Relaxed surfaces of MoNbB (Cmcm)

Miller indices refer to the conventional cell with roughly a = 3.2 Å, b = 15.5 Å, c = 3.1 Å. A slab's termination, or an adsorbate's site, needn't be the most stable one. Unless it was free, the lattice is the bulk crystal's, which may come from another functional.

A (010) slab (4 B, 4 Mo and 4 Nb atoms), relaxed in r2SCAN:
12
Lattice="3.1644 0 0 0 3.2005 0 0 0 28.4108" pbc="T T F"
Nb 2.373 0 7.457
Mo 0.791 1.6 9.154
B 2.373 0 9.869
B 0.791 0 10.882
Mo 2.373 1.6 11.631
Nb 0.791 0 13.367
Nb 2.373 1.6 15.044
Mo 0.791 0 16.779
B 2.373 1.6 17.529
B 0.791 1.6 18.542
Mo 2.373 0 19.257
Nb 0.791 1.6 20.954

A (111) slab (10 B, 10 Mo and 10 Nb atoms), relaxed in r2SCAN:
30
Lattice="4.5007 0 0 -1.1379 7.7363 0 0 0 24.654" pbc="T T F"
B 3.971 0.168 7.553
Mo 1.687 0.86 7.732
Nb 3.96 2.568 7.671
Nb 1.713 4.287 7.901
B 1.722 6.71 8.208
Mo -0.539 5.998 8.364
B 0.609 7.517 9.677
Mo 3.983 0.557 9.827
Nb 1.736 2.261 9.947
Nb -0.509 3.903 10.166
Mo 1.745 5.611 10.466
B -0.513 6.37 10.594
B 2.881 7.165 11.873
Mo 1.76 0.175 11.98
Nb 4.021 1.901 12.206
Nb 1.771 3.544 12.448
Mo -0.469 5.27 12.674
B 1.773 6.017 12.781
B 0.666 6.812 14.06
Mo 2.909 7.571 14.188
Nb 1.8 1.543 14.488
Nb -0.445 3.184 14.707
Mo 1.809 4.889 14.827
B -0.456 5.665 14.977
Mo 0.692 7.184 16.29
B 2.931 6.472 16.446
Nb 4.078 1.159 16.753
Mo -0.396 4.585 16.922
Nb 1.832 2.878 16.983
B 1.821 5.278 17.101

A (150) slab (10 B, 10 Mo and 10 Nb atoms), relaxed in r2SCAN:
30
Lattice="3.1644 0 0 0 11.0726 0 0 0 24.3462" pbc="T T F"
B 0.791 6.086 7.579
Nb 2.373 1.269 7.653
Mo 0.791 3.758 7.811
B 2.373 5.414 7.814
Nb 0.791 10.051 7.76
Mo 2.373 7.737 8.114
B 0.791 8.438 9.646
Nb 0.791 1.33 9.943
Nb 2.373 3.704 9.887
Mo 0.791 6.106 9.884
Mo 2.373 10.114 10.149
B 2.373 7.735 10.37
B 0.791 10.755 11.815
Mo 0.791 8.418 11.991
Nb 0.791 3.695 12.18
Nb 2.373 6.046 12.166
Mo 2.373 1.324 12.356
B 2.373 10.059 12.532
B 0.791 2.007 13.976
Mo 0.791 10.7 14.197
Nb 2.373 8.411 14.403
Mo 2.373 3.636 14.462
Nb 0.791 6.037 14.459
B 2.373 1.304 14.7
Mo 0.791 2.004 16.233
B 0.791 4.328 16.532
Mo 2.373 5.983 16.535
Nb 2.373 10.763 16.586
Nb 0.791 8.473 16.694
B 2.373 3.655 16.768

A (171) slab (14 B, 14 Mo and 14 Nb atoms), relaxed in r2SCAN:
42
Lattice="4.5007 0 0 1.0358 10.9823 0 0 0 25.1934" pbc="T T F"
Mo 2.777 8.516 7.706
Nb 2.89 5.81 7.775
B 5.048 9.129 8.006
B 1.662 10.478 8.001
Nb 2.881 3.18 8.089
Mo 2.864 0.016 8.567
Mo 5.117 7.002 9.058
Nb 0.637 4.294 9.228
Nb 0.633 1.396 9.435
B 2.858 7.486 9.608
B 3.964 8.971 9.558
Mo 1.692 9.507 10.123
Mo 2.882 5.377 10.531
Nb 2.899 2.591 10.716
B 0.634 5.899 11.104
B 1.733 7.382 11.068
Nb 3.96 10.766 11.209
Mo 3.983 7.895 11.628
Mo 0.656 3.775 12.059
Nb 0.686 0.936 12.325
B 2.913 4.273 12.614
B 4.017 5.769 12.579
Nb 1.743 9.106 12.868
Mo 1.774 6.266 13.134
Mo 2.947 2.147 13.566
Nb 4.006 10.258 13.984
B 0.696 2.66 14.125
B 1.795 4.143 14.089
Nb 4.03 7.451 14.477
Mo 4.048 4.665 14.662
Mo 0.737 0.534 15.07
B 2.965 1.071 15.635
B 4.072 2.556 15.586
Nb 1.796 8.646 15.758
Nb 1.792 5.748 15.966
Mo 1.812 3.04 16.136
Mo 4.066 10.026 16.626
Nb 4.049 6.861 17.104
B 1.881 0.913 17.187
B 1.803 10.546 17.193
Nb 4.04 4.232 17.419
Mo 4.153 1.525 17.488

A (041) slab (10 B, 10 Mo and 10 Nb atoms), relaxed in r2SCAN:
30
Lattice="3.2005 0 0 1.6002 9.9316 0 0 0 26.3863" pbc="T T F"
B 3.2 5.024 7.701
Nb 3.2 1.17 8.153
Mo 1.6 3.474 8.303
Nb 3.2 8.827 8.309
Mo 1.6 6.333 8.616
B 3.2 4.774 9.417
B 3.2 2.982 9.891
Mo 1.6 1.399 10.558
Nb 1.6 9.046 10.604
Nb 3.2 6.729 10.828
Mo 1.6 4.332 11.036
B 3.2 2.736 11.715
B 3.2 0.979 12.272
Mo 3.2 9.344 12.989
Nb 1.6 6.984 13.077
Nb 3.2 4.663 13.309
Mo 1.6 2.303 13.397
B 3.2 0.736 14.114
B 1.6 8.911 14.671
Mo 3.2 7.314 15.35
Nb 1.6 4.918 15.558
Mo 1.6 0.316 15.828
Nb 3.2 2.601 15.783
B 1.6 8.665 16.496
B 1.6 6.873 16.969
Mo 3.2 5.314 17.771
Nb 1.6 2.82 18.078
Mo 3.2 8.173 18.084
Nb 3.2 0.545 18.234
B 1.6 6.623 18.685

A (131) slab (10 B, 10 Mo and 10 Nb atoms), relaxed in r2SCAN:
30
Lattice="4.5007 0 0 1.0869 8.3652 0 0 0 24.3977" pbc="T T F"
Nb 3.905 4.228 7.506
B 5.05 7.743 7.946
Mo 1.695 0.002 8.299
Mo 1.675 5.76 8.29
B 3.942 6.425 8.291
Nb 3.961 1.618 8.685
Nb 1.707 3.186 9.244
B 2.829 6.811 9.927
Mo 3.964 4.769 10.12
Mo 5.067 7.507 10.259
B 1.712 5.43 10.484
Nb 1.735 0.732 10.824
Nb 3.991 2.245 11.446
B 5.109 5.868 11.918
Mo 1.758 3.824 12.164
Mo 2.845 6.551 12.234
B 3.995 4.507 12.48
Nb 5.112 8.13 12.951
Nb 1.781 1.278 13.574
B 2.891 4.945 13.913
Mo 4.036 2.867 14.139
Mo 5.14 5.605 14.277
B 1.774 3.564 14.471
Nb 2.896 7.189 15.154
Nb 4.055 0.391 15.713
Mo 1.821 2.008 16.099
B 0.661 3.95 16.107
Mo 2.928 4.615 16.107
B 4.053 2.632 16.452
Nb 5.198 6.147 16.891

A (1 13 1) slab (20 B, 20 Mo and 20 Nb atoms), relaxed in r2SCAN:
60
Lattice="4.5007 0 0 -1.2911 16.508 0 0 0 26.8571" pbc="T T F"
Nb 3.92 1.121 7.889
Mo 3.846 4.09 8.195
B 1.625 4.566 8.632
Nb 0.412 15.842 8.709
B 2.747 5.877 8.961
Mo 1.714 2.256 9.171
Nb 2.703 14.268 9.462
Mo 0.479 6.26 9.627
B 3.937 2.64 9.816
Nb 0.479 9.591 9.916
B 0.548 4.063 10.099
Mo 3.956 0.41 10.298
Nb 0.468 12.533 10.349
Mo 2.769 4.447 10.782
Nb 2.752 7.449 10.769
B 1.703 0.762 10.892
B 2.797 2.19 11.241
Nb 2.746 10.4 11.274
Mo 0.445 15.048 11.275
Mo 0.555 2.55 11.898
B 2.705 15.326 11.912
Nb 0.54 5.422 12.135
Mo 2.73 13.094 12.085
B 0.605 0.265 12.338
Nb 0.52 8.295 12.277
B 0.483 13.35 12.765
Mo 0.508 11.055 12.891
Mo 2.853 0.593 12.992
B 1.595 14.789 13.273
Nb 2.829 3.404 13.392
Nb 2.81 6.246 13.465
B 2.752 11.369 13.584
Mo 2.786 9.057 13.865
Mo -0.662 15.103 13.966
B -0.636 12.808 14.092
B 0.533 9.385 14.519
Nb 0.618 1.355 14.58
Nb 0.598 4.228 14.722
Mo 1.617 13.064 14.773
B 1.642 10.831 14.945
Mo 0.583 7.1 14.959
B 2.842 7.459 15.616
Mo -0.598 11.11 15.582
Nb 1.601 15.757 15.583
B -0.565 8.887 15.965
Nb 2.886 2.201 16.088
Mo 2.87 5.203 16.075
Nb -0.621 13.624 16.508
Mo 1.683 9.24 16.559
B 0.59 5.587 16.759
Nb 0.659 0.059 16.941
B 1.702 7.01 17.041
Mo 0.659 3.39 17.231
Nb 1.644 11.89 17.395
Mo -0.576 7.393 17.686
B 2.892 3.773 17.896
Nb -0.565 10.316 18.148
B 4.013 5.083 18.225
Mo 1.793 5.559 18.662
Nb 1.719 8.528 18.968

A (191) slab (16 B, 16 Mo and 16 Nb atoms), relaxed in r2SCAN:
48
Lattice="4.5007 0 0 -1.24 12.6933 0 0 0 25.6538" pbc="T T F"
Nb 3.954 2.248 7.729
Mo 3.854 5.076 7.732
B 1.617 5.628 8.098
B 2.746 6.955 8.27
Nb 1.711 0.616 8.732
Nb 0.466 10.486 8.688
Mo 1.714 3.376 8.934
Mo 0.477 7.446 8.892
B 3.946 3.839 9.528
B 0.55 5.298 9.622
Nb 2.75 8.708 9.91
Nb 2.739 11.629 9.96
Mo 3.971 1.67 10.253
Mo 2.77 5.758 10.252
B 1.721 2.065 10.815
B 2.805 3.557 10.982
Nb 0.514 9.747 11.293
Nb 0.539 6.889 11.481
Mo 0.507 12.551 11.471
Mo 0.564 4.003 11.592
B 4.001 0.278 12.109
B 0.62 1.772 12.29
Nb 2.806 7.896 12.708
Mo 2.785 10.751 12.75
Mo 2.854 2.197 12.904
Nb 2.833 5.052 12.945
B 0.518 11.176 13.364
B 1.638 12.671 13.545
Mo 0.574 8.946 14.062
Mo 0.631 0.398 14.183
Nb 0.599 6.059 14.173
Nb 0.624 3.202 14.361
B 2.833 9.392 14.672
B -0.583 10.884 14.839
Mo 2.868 7.19 15.402
Mo 1.668 11.278 15.401
Nb 2.9 1.32 15.694
Nb 2.889 4.241 15.744
B 0.588 7.65 16.031
B 1.693 9.11 16.126
Mo -0.576 9.573 16.72
Mo 0.66 5.503 16.762
Nb -0.573 12.332 16.922
Nb 0.672 2.463 16.966
B 2.893 5.993 17.384
B -0.479 7.32 17.556
Mo 1.785 7.872 17.922
Nb 1.684 10.701 17.925

A (1 11 1) slab (18 B, 18 Mo and 18 Nb atoms), relaxed in r2SCAN:
54
Lattice="4.5007 0 0 0.9848 14.5517 0 0 0 26.3729" pbc="T T F"
Nb 3.935 1.494 7.865
Mo 3.834 4.557 7.997
B 1.619 5.045 8.41
B 2.746 6.368 8.667
Nb 2.696 14.433 8.68
Mo 1.714 2.753 9.074
Mo 0.473 6.793 9.318
Nb 4.985 10.043 9.387
B 3.937 3.176 9.676
Nb 4.968 12.933 9.655
B 0.544 4.615 9.897
Mo 3.962 0.978 10.32
Nb 2.748 8.022 10.403
Mo 2.768 5.037 10.562
Nb 2.744 10.983 10.719
B 1.711 1.352 10.868
B 2.798 2.806 11.137
Mo 2.726 13.704 11.354
Mo 0.555 3.201 11.774
Nb 0.538 6.083 11.865
Nb 5.017 8.954 11.862
B 4.986 14.005 12
B 0.618 0.938 12.337
Mo 5.011 11.745 12.319
Mo 2.85 1.309 12.974
B 2.754 12.102 12.994
Nb 2.828 4.138 13.218
Nb 2.81 6.982 13.155
Mo 2.788 9.812 13.399
B 3.869 13.57 13.379
B 5.021 10.183 14.036
Mo 1.613 13.927 14.054
B 1.637 11.668 14.373
Nb 0.622 2.167 14.511
Nb 0.6 5.037 14.507
Mo 0.583 7.92 14.599
Mo 3.898 11.969 15.019
B 2.841 8.315 15.236
B 3.928 9.769 15.505
Nb 2.895 0.138 15.654
Mo 2.871 6.083 15.811
Nb 2.891 3.099 15.97
Mo 1.677 10.142 16.053
B 0.594 6.506 16.475
B 1.702 7.945 16.697
Nb 1.655 12.74 16.718
Nb 0.654 1.078 16.986
Mo 0.665 4.328 17.055
Mo 3.925 8.368 17.299
B 2.893 4.752 17.706
Nb 3.928 11.239 17.692
B 4.02 6.076 17.962
Mo 1.805 6.564 18.376
Nb 1.703 9.627 18.507

A (0 14 1) slab (20 B, 20 Mo and 20 Nb atoms), relaxed in r2SCAN:
60
Lattice="3.2005 0 0 1.6002 23.4358 0 0 0 25.0796" pbc="T T F"
Mo 1.6 5.592 7.75
Nb 3.2 0.459 7.818
B 3.2 7.228 7.786
B 3.2 9.09 8.156
Mo 1.6 10.765 8.3
Nb 3.2 16.535 8.436
Nb 1.6 21.375 8.548
Mo 1.6 2.649 8.822
B 3.2 4.324 8.786
Nb 3.2 13.066 8.98
B 3.2 6.135 9.239
Mo 1.6 7.935 9.246
Nb 1.6 18.573 9.407
Mo 3.2 23.259 9.933
B 3.2 1.508 10.045
Nb 1.6 15.346 10.211
Nb 3.2 10.155 10.301
B 3.2 3.289 10.36
Mo 1.6 5.023 10.523
Mo 3.2 20.368 10.803
B 1.6 22.031 11.061
Nb 1.6 12.316 11.154
Nb 3.2 7.149 11.485
Mo 3.2 17.383 11.498
B 3.2 0.401 11.567
Mo 1.6 2.102 11.685
B 1.6 19.074 11.878
Mo 3.2 14.365 12.349
Nb 1.6 9.273 12.381
B 1.6 20.844 12.469
B 1.6 16.072 12.61
Nb 3.2 4.208 12.699
Mo 3.2 22.552 12.73
B 1.6 17.843 13.202
Mo 3.2 11.379 13.395
B 1.6 13.08 13.512
Nb 1.6 6.332 13.595
Mo 3.2 19.534 13.581
Nb 3.2 1.165 13.926
B 1.6 14.886 14.019
Mo 3.2 16.549 14.277
Mo 3.2 8.458 14.557
B 1.6 10.192 14.72
Nb 1.6 3.326 14.779
Nb 1.6 21.571 14.869
B 1.6 11.973 15.035
Mo 3.2 13.658 15.146
Nb 1.6 18.343 15.673
Mo 3.2 5.546 15.834
B 1.6 7.346 15.841
Nb 1.6 0.415 16.1
B 1.6 9.157 16.293
Mo 3.2 10.832 16.258
Nb 1.6 15.542 16.532
Nb 3.2 20.382 16.644
Mo 3.2 2.716 16.779
B 1.6 4.391 16.924
B 1.6 6.253 17.294
Mo 3.2 7.889 17.33
Nb 1.6 13.022 17.262

A (1 11 0) slab (16 B, 16 Mo and 16 Nb atoms), relaxed in r2SCAN:
48
Lattice="3.1644 0 0 0 19.1947 0 0 0 26.6421" pbc="T T F"
Nb 0.791 17.771 7.816
B 0.791 13.671 8.57
Mo 2.373 15.384 8.609
Nb 0.791 1.151 8.834
B 2.373 13.087 8.996
Mo 0.791 11.496 9.471
Nb 0.791 3.631 9.905
B 0.791 16.478 9.878
Mo 2.373 18.195 9.902
Nb 2.373 9.023 10.081
Mo 0.791 14.345 10.772
B 2.373 16.034 10.781
Nb 0.791 6.806 10.99
Mo 2.373 1.808 11.14
B 0.791 0.12 11.218
Nb 2.373 12.055 11.463
Mo 2.373 4.727 12.147
Nb 0.791 9.808 12.215
Mo 0.791 17.173 12.155
B 2.373 18.901 12.15
B 0.791 2.998 12.347
Nb 2.373 14.99 12.991
Mo 2.373 7.69 13.18
B 2.373 2.631 13.299
B 0.791 5.94 13.343
Mo 0.791 0.881 13.462
Nb 0.791 12.776 13.651
B 2.373 5.573 14.295
Nb 2.373 17.958 14.427
Mo 0.791 3.844 14.495
B 0.791 8.865 14.492
Mo 2.373 10.593 14.487
Nb 0.791 15.711 15.179
B 2.373 8.451 15.424
Mo 0.791 6.763 15.502
Nb 2.373 1.765 15.653
B 0.791 11.732 15.861
Mo 2.373 13.42 15.87
Nb 0.791 18.743 16.561
Nb 2.373 4.94 16.737
Mo 0.791 9.571 16.74
B 2.373 11.288 16.764
Mo 2.373 16.27 17.171
B 0.791 14.678 17.646
Nb 2.373 7.42 17.808
Mo 0.791 12.381 18.033
B 2.373 14.095 18.072
Nb 2.373 9.995 18.826

A (281) slab (18 B, 18 Mo and 18 Nb atoms), relaxed in r2SCAN:
54
Lattice="7.092 0 0 0.6574 9.5505 0 0 0 24.6492" pbc="T T F"
Nb 6.413 3.626 7.548
B 2.169 6.451 7.944
B 3.473 7.564 7.939
Mo 1.416 8.617 7.956
Nb 5.599 1.062 8.076
Mo 4.212 5.384 8.122
Nb 3.53 2.795 8.456
B 0.647 6.743 8.8
B 6.365 5.589 8.863
Mo 5.599 7.752 8.913
Mo 1.42 4.582 9.107
Nb 2.892 0.077 9.16
Nb 0.747 1.871 9.508
Mo 5.727 3.644 10.126
B 3.569 4.678 10.097
B 4.976 5.899 10.142
Mo 2.821 6.944 10.113
Nb 0.703 8.768 10.378
Nb 5 1.02 10.743
Mo 7.109 6.057 11.132
B 0.732 3.81 11.181
B 2.137 5.045 11.242
Mo 2.867 2.805 11.259
Nb 4.979 7.911 11.549
Nb 2.182 0.118 11.9
B 5.006 2.958 12.301
B 6.419 4.186 12.349
Mo 4.284 5.194 12.252
Mo 7.141 1.95 12.397
Nb 2.151 7.026 12.749
Nb 7.104 8.783 13.1
B 2.196 2.098 13.408
Mo 1.466 4.339 13.39
Mo 4.316 1.087 13.517
B 3.601 3.334 13.468
Nb 6.425 6.123 13.906
Nb 4.287 7.926 14.271
Mo 1.512 0.2 14.537
B 6.449 1.245 14.508
Mo 5.698 3.499 14.523
B 0.764 2.466 14.552
Nb 3.586 5.272 15.142
Mo 2.913 2.562 15.542
Nb 1.441 7.066 15.489
Mo 6.483 8.942 15.736
B 3.686 0.401 15.849
B 5.06 1.554 15.787
Nb 0.803 4.348 16.193
Mo 0.121 1.759 16.527
Nb 5.826 6.082 16.574
B 2.164 0.693 16.705
Mo 3.574 8.077 16.693
B 1.517 9.13 16.71
Nb 5.011 3.518 17.101

A (1 11 0) slab (16 B, 16 Mo and 16 Nb atoms), relaxed in r2SCAN:
48
Lattice="3.1644 0 0 0 19.1947 0 0 0 24.7237" pbc="T T F"
B 0.791 12.053 7.608
Mo 2.373 13.689 7.64
Nb 0.791 18.556 7.915
B 2.373 11.507 8.119
Nb 2.373 4.372 8.197
Mo 0.791 9.874 8.538
B 0.791 14.836 8.849
Mo 2.373 16.623 8.862
Nb 0.791 2.246 8.958
Nb 2.373 7.525 9.077
Mo 0.791 12.718 9.797
B 2.373 14.404 9.779
Mo 2.373 0.251 10.07
Nb 0.791 5.296 10.159
B 0.791 17.702 10.159
Nb 2.373 10.447 10.542
Mo 0.791 15.561 11.103
B 2.373 17.293 11.073
Mo 2.373 3.167 11.191
B 0.791 1.436 11.321
Nb 0.791 8.232 11.321
Nb 2.373 13.399 12.025
B 2.373 1.059 12.251
Mo 2.373 6.098 12.362
Mo 0.791 18.499 12.362
B 0.791 4.343 12.473
Nb 0.791 11.197 12.699
B 2.373 3.966 13.403
Nb 2.373 16.365 13.403
Mo 0.791 2.235 13.533
Mo 2.373 9.036 13.621
B 0.791 7.303 13.651
Nb 0.791 14.15 14.181
Nb 2.373 0.106 14.564
B 2.373 6.895 14.565
Mo 0.791 5.151 14.654
B 0.791 10.192 14.945
Mo 2.373 11.879 14.927
Nb 0.791 17.071 15.647
Nb 2.373 3.156 15.766
Mo 0.791 7.974 15.862
B 2.373 9.76 15.875
Mo 2.373 14.722 16.185
Nb 0.791 1.03 16.527
B 0.791 13.09 16.605
Nb 2.373 6.04 16.808
Mo 0.791 10.907 17.084
B 2.373 12.543 17.116

A (190) slab (14 B, 14 Mo and 14 Nb atoms), relaxed in r2SCAN:
42
Lattice="3.1644 0 0 0 16.3097 0 0 0 26.0656" pbc="T T F"
Nb 0.791 14.44 7.752
B 0.791 10.303 8.277
Mo 2.373 12.015 8.425
B 2.373 9.697 8.661
Nb 0.791 0.529 8.885
Mo 0.791 8.084 9.049
Nb 2.373 5.561 9.5
B 0.791 13.034 9.753
Mo 2.373 14.742 9.899
Nb 0.791 3.255 10.238
Mo 0.791 10.845 10.519
B 2.373 12.527 10.632
Nb 2.373 8.504 11.064
B 0.791 15.803 11.245
Mo 2.373 1.192 11.276
Nb 0.791 6.197 11.683
Mo 0.791 13.581 12.071
B 2.373 15.326 12.156
Mo 2.373 4.025 12.539
B 0.791 2.281 12.572
Nb 2.373 11.348 12.769
Nb 0.791 9.082 13.296
Mo 0.791 0.096 13.527
B 2.373 1.84 13.494
B 0.791 5.104 13.909
Mo 2.373 6.849 13.994
Nb 2.373 14.234 14.382
Mo 0.791 2.928 14.789
B 2.373 4.627 14.82
Nb 0.791 11.927 15.001
B 0.791 7.903 15.433
Mo 2.373 9.585 15.547
Nb 2.373 0.865 15.828
Mo 0.791 5.689 16.166
B 2.373 7.396 16.312
Nb 0.791 14.869 16.566
Mo 2.373 12.347 17.016
Nb 2.373 3.592 17.181
B 0.791 10.734 17.404
Mo 0.791 8.416 17.64
B 2.373 10.127 17.788
Nb 2.373 5.991 18.314

A (0 12 1) slab (18 B, 18 Mo and 18 Nb atoms), relaxed in r2SCAN:
54
Lattice="3.2005 0 0 1.6002 20.471 0 0 0 24.7828" pbc="T T F"
Mo 3.2 2.934 7.641
B 1.6 4.583 7.626
Nb 3.2 18.528 7.766
B 1.6 6.427 7.941
Nb 1.6 13.595 7.934
Mo 3.2 8.109 8.039
Nb 1.6 10.387 8.64
Nb 3.2 15.706 8.729
Mo 3.2 0.032 8.761
B 1.6 1.737 8.757
B 1.6 3.539 9.111
Mo 3.2 5.318 9.086
Nb 3.2 12.643 9.838
Mo 1.6 17.676 9.913
B 3.2 19.391 10.022
Nb 1.6 7.56 10.063
B 1.6 0.726 10.316
Mo 3.2 2.444 10.438
Nb 3.2 9.738 10.877
Mo 1.6 14.756 10.941
B 3.2 16.47 11.119
Nb 1.6 4.602 11.331
B 3.2 18.309 11.55
Mo 1.6 20.018 11.635
Mo 1.6 11.839 12.035
Nb 3.2 6.755 12.164
B 3.2 13.557 12.193
Nb 1.6 1.684 12.619
B 3.2 15.354 12.59
Mo 1.6 17.071 12.748
Mo 1.6 8.892 13.148
B 3.2 10.601 13.233
Nb 3.2 3.838 13.452
B 3.2 12.44 13.664
Mo 1.6 14.154 13.841
Nb 3.2 19.172 13.905
Mo 1.6 5.995 14.345
B 3.2 7.713 14.467
Nb 3.2 0.879 14.719
B 3.2 9.519 14.761
Mo 1.6 11.234 14.87
Nb 3.2 16.268 14.945
Mo 1.6 3.122 15.697
B 3.2 4.9 15.672
B 3.2 6.702 16.026
Mo 1.6 8.407 16.022
Nb 3.2 13.204 16.054
Nb 1.6 18.523 16.143
Mo 1.6 0.33 16.744
B 3.2 2.012 16.842
Nb 1.6 15.316 16.849
Nb 3.2 10.382 17.017
Mo 1.6 5.505 17.142
B 3.2 3.856 17.157

A (021) slab (10 B, 10 Mo and 10 Nb atoms), relaxed in r2SCAN:
30
Lattice="3.2005 0 0 1.6002 8.2824 0 0 0 28.892" pbc="T T F"
Mo 1.6 3.849 7.661
Nb 3.2 1.762 8.08
B 3.2 5.325 8.242
Nb 3.2 7.743 8.857
B 3.2 3.895 9.274
Mo 1.6 5.555 9.914
Mo 1.6 2.6 10.358
Nb 3.2 0.406 11.022
B 3.2 4.22 11.053
Nb 3.2 6.558 11.929
B 3.2 2.685 12.099
Mo 1.6 4.301 12.772
Mo 1.6 1.388 13.229
B 3.2 2.993 13.919
Nb 1.6 7.457 14.013
Nb 3.2 5.3 14.879
B 3.2 1.482 14.973
Mo 1.6 3.086 15.663
Mo 1.6 0.174 16.12
B 3.2 1.789 16.793
Nb 1.6 6.199 16.963
B 3.2 0.255 17.839
Nb 3.2 4.069 17.87
Mo 1.6 1.875 18.534
Mo 3.2 7.202 18.978
B 3.2 0.58 19.618
Nb 1.6 5.014 20.035
B 1.6 7.432 20.65
Nb 3.2 2.713 20.812
Mo 1.6 0.626 21.231
